Relaxed structures from a DFT study of In on Rh's site in Rh (Fm-3m)

They can include metastable forms and reference structures, such as a clean host or a free molecule. Learned potentials proposed many of the starting structures, and made any amorphous part.

A periodic cell (InRh215), relaxed in r2SCAN:
216
Lattice="0 11.4064 11.4064 11.4064 0 11.4064 11.4064 11.4064 0" pbc="T T T"
In 0 0 0
Rh 1.936 1.936 0
Rh 3.819 3.819 0
Rh 5.703 5.703 0
Rh 7.588 7.588 0
Rh 9.47 9.47 0
Rh 1.936 0 1.936
Rh 0 1.936 1.936
Rh 3.807 1.905 1.905
Rh 1.905 3.807 1.905
Rh 5.706 3.803 1.903
Rh 3.803 5.706 1.903
Rh 7.604 5.7 1.903
Rh 5.7 7.604 1.903
Rh 9.502 7.599 1.905
Rh 7.599 9.502 1.905
Rh 11.406 9.47 1.936
Rh 9.47 11.406 1.936
Rh 3.819 0 3.819
Rh 1.905 1.905 3.807
Rh 5.706 1.903 3.803
Rh 0 3.819 3.819
Rh 3.803 3.803 3.803
Rh 7.604 3.802 3.802
Rh 1.903 5.706 3.803
Rh 5.703 5.703 3.803
Rh 9.503 5.7 3.803
Rh 3.802 7.604 3.802
Rh 7.604 7.604 3.803
Rh 11.406 7.588 3.819
Rh 5.7 9.503 3.803
Rh 9.502 9.502 3.807
Rh 7.588 11.406 3.819
Rh 11.406 11.406 3.795
Rh 5.703 0 5.703
Rh 3.803 1.903 5.706
Rh 7.604 1.903 5.7
Rh 1.903 3.803 5.706
Rh 5.703 3.803 5.703
Rh 9.503 3.803 5.7
Rh 0 5.703 5.703
Rh 3.803 5.703 5.703
Rh 7.603 5.703 5.703
Rh 11.406 5.703 5.703
Rh 1.903 7.604 5.7
Rh 5.703 7.603 5.703
Rh 9.503 7.604 5.706
Rh 13.31 7.604 5.706
Rh 3.803 9.503 5.7
Rh 7.604 9.503 5.706
Rh 11.406 9.505 5.703
Rh 15.209 9.503 5.706
Rh 5.703 11.406 5.703
Rh 9.505 11.406 5.703
Rh 13.308 11.406 5.703
Rh 7.604 13.31 5.706
Rh 11.406 13.308 5.703
Rh 9.503 15.209 5.706
Rh 7.588 0 7.588
Rh 5.7 1.903 7.604
Rh 9.502 1.905 7.599
Rh 3.802 3.802 7.604
Rh 7.604 3.803 7.604
Rh 11.406 3.819 7.588
Rh 1.903 5.7 7.604
Rh 5.703 5.703 7.603
Rh 9.503 5.706 7.604
Rh 13.31 5.706 7.604
Rh 0 7.588 7.588
Rh 3.803 7.604 7.604
Rh 7.604 7.604 7.604
Rh 11.406 7.606 7.606
Rh 15.209 7.604 7.604
Rh 1.905 9.502 7.599
Rh 5.706 9.503 7.604
Rh 9.506 9.506 7.605
Rh 13.307 9.506 7.605
Rh 17.107 9.503 7.604
Rh 3.819 11.406 7.588
Rh 7.606 11.406 7.606
Rh 11.406 11.406 7.606
Rh 15.207 11.406 7.606
Rh 5.706 13.31 7.604
Rh 9.506 13.307 7.605
Rh 13.307 13.307 7.605
Rh 7.604 15.209 7.604
Rh 11.406 15.207 7.606
Rh 9.503 17.107 7.604
Rh 9.47 0 9.47
Rh 7.599 1.905 9.502
Rh 11.406 1.936 9.47
Rh 5.7 3.803 9.503
Rh 9.502 3.807 9.502
Rh 3.803 5.7 9.503
Rh 7.604 5.706 9.503
Rh 11.406 5.703 9.505
Rh 15.209 5.706 9.503
Rh 1.905 7.599 9.502
Rh 5.706 7.604 9.503
Rh 9.506 7.605 9.506
Rh 13.307 7.605 9.506
Rh 17.107 7.604 9.503
Rh 0 9.47 9.47
Rh 3.807 9.502 9.502
Rh 7.605 9.506 9.506
Rh 11.406 9.506 9.506
Rh 15.208 9.506 9.506
Rh 1.936 11.406 9.47
Rh 5.703 11.406 9.505
Rh 9.506 11.406 9.506
Rh 13.307 11.406 9.506
Rh 17.109 11.406 9.505
Rh 7.605 13.307 9.506
Rh 11.406 13.307 9.506
Rh 15.208 13.307 9.506
Rh 5.706 15.209 9.503
Rh 9.506 15.208 9.506
Rh 13.307 15.208 9.506
Rh 7.604 17.107 9.503
Rh 11.406 17.109 9.505
Rh 9.47 1.936 11.406
Rh 7.588 3.819 11.406
Rh 11.406 3.795 11.406
Rh 5.703 5.703 11.406
Rh 9.505 5.703 11.406
Rh 13.308 5.703 11.406
Rh 3.819 7.588 11.406
Rh 7.606 7.606 11.406
Rh 11.406 7.606 11.406
Rh 15.207 7.606 11.406
Rh 1.936 9.47 11.406
Rh 5.703 9.505 11.406
Rh 9.506 9.506 11.406
Rh 13.307 9.506 11.406
Rh 17.109 9.505 11.406
Rh 3.795 11.406 11.406
Rh 7.606 11.406 11.406
Rh 11.406 11.406 11.406
Rh 15.207 11.406 11.406
Rh 19.018 11.406 11.406
Rh 5.703 13.308 11.406
Rh 9.506 13.307 11.406
Rh 13.307 13.307 11.406
Rh 17.109 13.308 11.406
Rh 7.606 15.207 11.406
Rh 11.406 15.207 11.406
Rh 15.207 15.207 11.406
Rh 9.505 17.109 11.406
Rh 13.308 17.109 11.406
Rh 11.406 19.018 11.406
Rh 7.604 5.706 13.31
Rh 11.406 5.703 13.308
Rh 5.706 7.604 13.31
Rh 9.506 7.605 13.307
Rh 13.307 7.605 13.307
Rh 7.605 9.506 13.307
Rh 11.406 9.506 13.307
Rh 15.208 9.506 13.307
Rh 5.703 11.406 13.308
Rh 9.506 11.406 13.307
Rh 13.307 11.406 13.307
Rh 17.109 11.406 13.308
Rh 7.605 13.307 13.307
Rh 11.406 13.307 13.307
Rh 15.208 13.307 13.307
Rh 19.006 13.311 13.311
Rh 9.506 15.208 13.307
Rh 13.307 15.208 13.307
Rh 17.107 15.209 13.31
Rh 20.908 15.214 13.311
Rh 11.406 17.109 13.308
Rh 15.209 17.107 13.31
Rh 13.311 19.006 13.311
Rh 15.214 20.908 13.311
Rh 9.503 5.706 15.209
Rh 7.604 7.604 15.209
Rh 11.406 7.606 15.207
Rh 5.706 9.503 15.209
Rh 9.506 9.506 15.208
Rh 13.307 9.506 15.208
Rh 7.606 11.406 15.207
Rh 11.406 11.406 15.207
Rh 15.207 11.406 15.207
Rh 9.506 13.307 15.208
Rh 13.307 13.307 15.208
Rh 17.107 13.31 15.209
Rh 20.908 13.311 15.214
Rh 11.406 15.207 15.207
Rh 15.209 15.209 15.209
Rh 19.01 15.209 15.209
Rh 13.31 17.107 15.209
Rh 17.11 17.11 15.21
Rh 15.209 19.01 15.209
Rh 13.311 20.908 15.214
Rh 9.503 7.604 17.107
Rh 7.604 9.503 17.107
Rh 11.406 9.505 17.109
Rh 9.505 11.406 17.109
Rh 13.308 11.406 17.109
Rh 11.406 13.308 17.109
Rh 15.209 13.31 17.107
Rh 13.31 15.209 17.107
Rh 17.11 15.21 17.11
Rh 15.21 17.11 17.11
Rh 19.01 17.11 17.11
Rh 17.11 19.01 17.11
Rh 11.406 11.406 19.018
Rh 13.311 13.311 19.006
Rh 15.209 15.209 19.01
Rh 17.11 17.11 19.01
Rh 19.01 19.01 19.01
Rh 20.908 20.908 19.006
Rh 15.214 13.311 20.908
Rh 13.311 15.214 20.908
Rh 20.908 19.006 20.908
Rh 19.006 20.908 20.908
